Relaxed structures from a DFT study of H2 adsorbed on TiN(111), with a full layer of NH in the places of the next N

They can include metastable forms and reference structures, such as a clean host or a free molecule. Learned potentials proposed many of the starting structures, and made any amorphous part.

A slab (H14N48O12Ti48), relaxed in r2SCAN+rVV10 with the first 48 atoms held:
122
Lattice="10.3475 0 0 -5.1737 8.9612 0 0 0 25" pbc="T T F"
O 1.725 0 6
O 6.898 0 6
O -0.862 1.494 6
O 4.312 1.494 6
O 1.725 2.987 6
O 6.898 2.987 6
O -0.862 4.481 6
O 4.312 4.481 6
O -3.449 5.974 6
O 1.725 5.974 6
O -0.862 7.468 6
O 4.312 7.468 6
Ti 3.449 0 6.95
Ti 8.623 0 6.95
Ti 0.862 1.494 6.95
Ti 6.036 1.494 6.95
Ti -1.725 2.987 6.95
Ti 3.449 2.987 6.95
Ti 0.862 4.481 6.95
Ti 6.036 4.481 6.95
Ti -1.725 5.974 6.95
Ti 3.449 5.974 6.95
Ti -4.312 7.468 6.95
Ti 0.862 7.468 6.95
N 0 0 8.17
N 5.174 0 8.17
N 2.587 1.494 8.17
N 7.761 1.494 8.17
N 0 2.987 8.17
N 5.174 2.987 8.17
N -2.587 4.481 8.17
N 2.587 4.481 8.17
N 0 5.974 8.17
N 5.174 5.974 8.17
N -2.587 7.468 8.17
N 2.587 7.468 8.17
Ti 1.725 0 9.389
Ti 6.898 0 9.389
Ti -0.862 1.494 9.389
Ti 4.312 1.494 9.389
Ti 1.725 2.987 9.389
Ti 6.898 2.987 9.389
Ti -0.862 4.481 9.389
Ti 4.312 4.481 9.389
Ti -3.449 5.974 9.389
Ti 1.725 5.974 9.389
Ti -0.862 7.468 9.389
Ti 4.312 7.468 9.389
N 3.449 0 10.611
N 8.624 0 10.61
N 0.863 1.494 10.61
N 6.036 1.494 10.612
N -1.724 2.988 10.612
N 3.45 2.987 10.611
N 0.863 4.481 10.612
N 6.036 4.481 10.61
N -1.724 5.974 10.611
N 3.45 5.975 10.612
N -4.311 7.468 10.611
N 0.863 7.468 10.61
Ti 0 0.001 11.833
Ti 5.174 0 11.833
Ti 2.587 1.494 11.834
Ti 7.762 1.493 11.834
Ti 0.001 2.987 11.834
Ti 5.176 2.99 11.836
Ti -2.588 4.482 11.835
Ti 2.587 4.481 11.836
Ti 0.001 5.975 11.834
Ti 5.175 5.973 11.836
Ti -2.586 7.468 11.835
Ti 2.587 7.471 11.834
N 1.725 0 13.051
N 6.899 0 13.052
N -0.862 1.493 13.052
N 4.311 1.493 13.05
N 1.724 2.987 13.052
N 6.898 2.988 13.054
N -0.862 4.481 13.051
N 4.313 4.481 13.054
N -3.449 5.973 13.054
N 1.725 5.974 13.051
N -0.862 7.468 13.052
N 4.311 7.468 13.051
Ti 3.451 0.001 14.287
Ti 8.625 0.001 14.286
Ti 0.864 1.495 14.284
Ti 6.038 1.492 14.282
Ti -1.724 2.987 14.282
Ti 3.449 2.989 14.282
Ti 0.861 4.481 14.287
Ti 6.035 4.481 14.297
Ti -1.725 5.976 14.283
Ti 3.448 5.975 14.284
Ti -4.31 7.47 14.283
Ti 0.863 7.467 14.283
N 0.001 0 15.356
N 5.174 0 15.357
N 2.588 1.494 15.356
N 7.762 1.493 15.356
N 0 2.988 15.356
N 5.173 2.985 15.357
N -2.585 4.481 15.358
N 2.586 4.481 15.355
N 0 5.974 15.356
N 5.173 5.977 15.358
N -2.586 7.469 15.356
N 2.588 7.468 15.356
H 0.001 0.002 16.371
H 2.586 1.494 16.371
H 7.759 1.495 16.37
H 5.154 2.949 16.37
H -0.001 2.984 16.371
H -2.546 4.478 16.371
H 2.589 4.48 16.369
H -0.001 5.977 16.371
H 5.155 6.01 16.371
H -2.586 7.466 16.37
H 2.583 7.469 16.371
H 0.003 8.96 16.371
H 6.035 4.48 17.862
H 6.035 4.489 18.606

A slab (H14N48O12Ti48), relaxed in r2SCAN+rVV10 with the first 48 atoms held:
122
Lattice="10.3475 0 0 -5.1737 8.9612 0 0 0 25" pbc="T T F"
O 1.725 0 6
O 6.898 0 6
O -0.862 1.494 6
O 4.312 1.494 6
O 1.725 2.987 6
O 6.898 2.987 6
O -0.862 4.481 6
O 4.312 4.481 6
O -3.449 5.974 6
O 1.725 5.974 6
O -0.862 7.468 6
O 4.312 7.468 6
Ti 3.449 0 6.95
Ti 8.623 0 6.95
Ti 0.862 1.494 6.95
Ti 6.036 1.494 6.95
Ti -1.725 2.987 6.95
Ti 3.449 2.987 6.95
Ti 0.862 4.481 6.95
Ti 6.036 4.481 6.95
Ti -1.725 5.974 6.95
Ti 3.449 5.974 6.95
Ti -4.312 7.468 6.95
Ti 0.862 7.468 6.95
N 0 0 8.17
N 5.174 0 8.17
N 2.587 1.494 8.17
N 7.761 1.494 8.17
N 0 2.987 8.17
N 5.174 2.987 8.17
N -2.587 4.481 8.17
N 2.587 4.481 8.17
N 0 5.974 8.17
N 5.174 5.974 8.17
N -2.587 7.468 8.17
N 2.587 7.468 8.17
Ti 1.725 0 9.389
Ti 6.898 0 9.389
Ti -0.862 1.494 9.389
Ti 4.312 1.494 9.389
Ti 1.725 2.987 9.389
Ti 6.898 2.987 9.389
Ti -0.862 4.481 9.389
Ti 4.312 4.481 9.389
Ti -3.449 5.974 9.389
Ti 1.725 5.974 9.389
Ti -0.862 7.468 9.389
Ti 4.312 7.468 9.389
N 3.449 0 10.611
N 8.623 0 10.611
N 0.862 1.494 10.61
N 6.036 1.494 10.611
N -1.724 2.988 10.611
N 3.45 2.987 10.61
N 0.863 4.481 10.612
N 6.036 4.481 10.61
N -1.724 5.974 10.611
N 3.45 5.975 10.612
N -4.311 7.468 10.611
N 0.863 7.468 10.61
Ti 0 0 11.835
Ti 5.175 0 11.833
Ti 2.587 1.495 11.834
Ti 7.761 1.494 11.834
Ti 0.001 2.987 11.834
Ti 5.176 2.989 11.834
Ti -2.587 4.481 11.834
Ti 2.587 4.481 11.835
Ti 0.001 5.975 11.834
Ti 5.175 5.974 11.835
Ti -2.587 7.468 11.835
Ti 2.587 7.469 11.835
N 1.725 0 13.051
N 6.898 0.001 13.053
N -0.862 1.492 13.051
N 4.311 1.494 13.05
N 1.725 2.988 13.052
N 6.898 2.987 13.051
N -0.862 4.481 13.051
N 4.312 4.481 13.053
N -3.448 5.974 13.053
N 1.725 5.974 13.052
N -0.863 7.468 13.052
N 4.311 7.467 13.053
Ti 3.448 0 14.283
Ti 8.624 0.002 14.288
Ti 0.864 1.495 14.283
Ti 6.036 1.494 14.286
Ti -1.723 2.987 14.28
Ti 3.45 2.989 14.283
Ti 0.863 4.481 14.285
Ti 6.037 4.481 14.286
Ti -1.725 5.974 14.287
Ti 3.45 5.976 14.287
Ti -4.311 7.469 14.286
Ti 0.862 7.468 14.284
N 0 0.001 15.356
N 5.172 0 15.355
N 2.588 1.493 15.354
N 7.761 1.495 15.357
N 0 2.987 15.355
N 5.174 2.987 15.357
N -2.586 4.48 15.355
N 2.587 4.481 15.356
N 0 5.974 15.357
N 5.174 5.974 15.357
N -2.587 7.468 15.357
N 2.587 7.468 15.356
H 0.011 0 16.37
H 5.152 0.007 16.369
H 2.591 1.497 16.369
H 7.757 1.5 16.371
H -0.002 2.985 16.369
H 5.175 2.99 16.371
H -2.572 4.46 16.369
H 2.59 4.48 16.371
H 0.007 5.979 16.371
H 5.173 5.982 16.371
H -2.585 7.468 16.371
H 2.574 7.465 16.37
H 4.107 7.719 18.442
H 4.733 7.429 18.716

A slab (H14N48O12Ti48), relaxed in r2SCAN+rVV10 with the first 48 atoms held:
122
Lattice="10.3475 0 0 -5.1737 8.9612 0 0 0 25" pbc="T T F"
O 1.725 0 6
O 6.898 0 6
O -0.862 1.494 6
O 4.312 1.494 6
O 1.725 2.987 6
O 6.898 2.987 6
O -0.862 4.481 6
O 4.312 4.481 6
O -3.449 5.974 6
O 1.725 5.974 6
O -0.862 7.468 6
O 4.312 7.468 6
Ti 3.449 0 6.95
Ti 8.623 0 6.95
Ti 0.862 1.494 6.95
Ti 6.036 1.494 6.95
Ti -1.725 2.987 6.95
Ti 3.449 2.987 6.95
Ti 0.862 4.481 6.95
Ti 6.036 4.481 6.95
Ti -1.725 5.974 6.95
Ti 3.449 5.974 6.95
Ti -4.312 7.468 6.95
Ti 0.862 7.468 6.95
N 0 0 8.17
N 5.174 0 8.17
N 2.587 1.494 8.17
N 7.761 1.494 8.17
N 0 2.987 8.17
N 5.174 2.987 8.17
N -2.587 4.481 8.17
N 2.587 4.481 8.17
N 0 5.974 8.17
N 5.174 5.974 8.17
N -2.587 7.468 8.17
N 2.587 7.468 8.17
Ti 1.725 0 9.389
Ti 6.898 0 9.389
Ti -0.862 1.494 9.389
Ti 4.312 1.494 9.389
Ti 1.725 2.987 9.389
Ti 6.898 2.987 9.389
Ti -0.862 4.481 9.389
Ti 4.312 4.481 9.389
Ti -3.449 5.974 9.389
Ti 1.725 5.974 9.389
Ti -0.862 7.468 9.389
Ti 4.312 7.468 9.389
N 3.45 0.001 10.612
N 8.623 0.001 10.61
N 0.863 1.494 10.61
N 6.036 1.494 10.612
N -1.724 2.988 10.611
N 3.45 2.987 10.611
N 0.863 4.481 10.612
N 6.036 4.481 10.61
N -1.724 5.974 10.61
N 3.45 5.975 10.611
N -4.311 7.468 10.611
N 0.862 7.468 10.61
Ti 0 0.001 11.833
Ti 5.174 0.001 11.836
Ti 2.588 1.494 11.837
Ti 7.762 1.494 11.834
Ti 0 2.987 11.834
Ti 5.175 2.989 11.836
Ti -2.587 4.482 11.833
Ti 2.587 4.482 11.835
Ti 0 5.975 11.834
Ti 5.175 5.974 11.834
Ti -2.587 7.467 11.834
Ti 2.587 7.469 11.834
N 6.899 0.001 13.052
N -0.863 1.493 13.052
N 4.311 1.493 13.055
N 1.725 2.988 13.052
N 6.899 2.986 13.051
N -0.863 4.481 13.051
N 4.311 4.481 13.052
N -3.449 5.974 13.052
N 1.725 5.974 13.051
N -0.863 7.468 13.052
N 4.312 7.468 13.051
N -3.449 8.96 13.052
Ti 3.451 0 14.29
Ti 8.623 0.002 14.285
Ti 0.861 1.495 14.28
Ti 6.035 1.493 14.289
Ti -1.726 2.989 14.284
Ti 3.451 2.987 14.289
Ti 0.863 4.48 14.286
Ti 6.037 4.484 14.281
Ti -1.724 5.975 14.285
Ti 3.451 5.975 14.286
Ti -4.311 7.471 14.285
Ti 0.865 7.464 14.28
N 0 0.001 15.356
N 2.585 1.494 15.356
N 7.761 1.494 15.358
N 0 2.987 15.356
N 5.176 2.989 15.356
N -2.587 4.481 15.356
N 2.587 4.481 15.357
N 0.001 5.974 15.356
N 5.174 5.975 15.356
N -2.586 7.468 15.358
N 2.587 7.468 15.356
N 0.002 8.958 15.356
H 10.345 0.002 16.37
H 2.544 1.493 16.369
H 7.761 1.494 16.373
H -0.004 2.986 16.37
H 5.197 3.022 16.369
H -2.587 4.479 16.37
H 2.586 4.481 16.372
H 0.001 5.973 16.37
H 5.177 5.977 16.37
H -2.586 7.466 16.373
H 2.585 7.467 16.37
H 0.023 8.924 16.369
H 4.309 1.491 17.83
H 4.305 1.485 18.575

A slab (H14N48O12Ti48), relaxed in r2SCAN+rVV10 with the first 48 atoms held:
122
Lattice="10.3475 0 0 -5.1737 8.9612 0 0 0 25" pbc="T T F"
O 1.725 0 6
O 6.898 0 6
O -0.862 1.494 6
O 4.312 1.494 6
O 1.725 2.987 6
O 6.898 2.987 6
O -0.862 4.481 6
O 4.312 4.481 6
O -3.449 5.974 6
O 1.725 5.974 6
O -0.862 7.468 6
O 4.312 7.468 6
Ti 3.449 0 6.95
Ti 8.623 0 6.95
Ti 0.862 1.494 6.95
Ti 6.036 1.494 6.95
Ti -1.725 2.987 6.95
Ti 3.449 2.987 6.95
Ti 0.862 4.481 6.95
Ti 6.036 4.481 6.95
Ti -1.725 5.974 6.95
Ti 3.449 5.974 6.95
Ti -4.312 7.468 6.95
Ti 0.862 7.468 6.95
N 0 0 8.17
N 5.174 0 8.17
N 2.587 1.494 8.17
N 7.761 1.494 8.17
N 0 2.987 8.17
N 5.174 2.987 8.17
N -2.587 4.481 8.17
N 2.587 4.481 8.17
N 0 5.974 8.17
N 5.174 5.974 8.17
N -2.587 7.468 8.17
N 2.587 7.468 8.17
Ti 1.725 0 9.389
Ti 6.898 0 9.389
Ti -0.862 1.494 9.389
Ti 4.312 1.494 9.389
Ti 1.725 2.987 9.389
Ti 6.898 2.987 9.389
Ti -0.862 4.481 9.389
Ti 4.312 4.481 9.389
Ti -3.449 5.974 9.389
Ti 1.725 5.974 9.389
Ti -0.862 7.468 9.389
Ti 4.312 7.468 9.389
N 3.449 0 10.611
N 8.623 0 10.61
N 0.863 1.494 10.61
N 6.036 1.494 10.611
N -1.724 2.988 10.611
N 3.45 2.987 10.61
N 0.863 4.481 10.612
N 6.036 4.481 10.61
N -1.724 5.974 10.61
N 3.449 5.975 10.611
N -4.311 7.468 10.611
N 0.863 7.468 10.61
Ti 0.001 0.001 11.834
Ti 5.175 0.001 11.834
Ti 2.587 1.494 11.834
Ti 7.761 1.494 11.833
Ti 0.001 2.987 11.834
Ti 5.175 2.989 11.834
Ti -2.587 4.482 11.833
Ti 2.588 4.481 11.835
Ti 0.001 5.976 11.835
Ti 5.175 5.974 11.834
Ti -2.587 7.468 11.834
Ti 2.587 7.47 11.834
N 1.725 0 13.052
N 6.899 0.001 13.052
N -0.862 1.493 13.052
N 4.311 1.493 13.051
N 1.725 2.987 13.052
N 6.898 2.987 13.051
N -0.863 4.481 13.051
N 4.312 4.481 13.053
N -3.449 5.974 13.052
N 1.725 5.974 13.052
N -0.862 7.468 13.052
N 4.312 7.468 13.052
Ti 8.624 0.003 14.285
Ti 0.864 1.495 14.285
Ti 6.037 1.493 14.284
Ti -1.724 2.989 14.283
Ti 3.451 2.988 14.284
Ti 0.863 4.481 14.285
Ti 6.035 4.481 14.285
Ti -1.725 5.974 14.285
Ti 3.449 5.976 14.287
Ti -4.312 7.47 14.284
Ti 0.863 7.467 14.284
Ti -1.723 8.96 14.287
N 0 0.001 15.356
N 5.174 -0.001 15.357
N 2.588 1.494 15.356
N 7.761 1.494 15.356
N 0 2.988 15.356
N 5.174 2.987 15.356
N -2.587 4.48 15.356
N 2.587 4.481 15.356
N 0 5.973 15.353
N 5.174 5.975 15.356
N -2.587 7.467 15.357
N 2.587 7.468 15.357
H 0 0.002 16.371
H 5.182 0.001 16.372
H 2.589 1.494 16.371
H 7.765 1.502 16.37
H -0.002 2.99 16.37
H 5.176 2.985 16.371
H -2.586 4.478 16.371
H 2.587 4.478 16.37
H 0.001 5.975 16.366
H 5.176 5.976 16.371
H -2.589 7.467 16.371
H 2.582 7.476 16.371
H 0.802 6.546 18.628
H 0.165 6.927 18.604
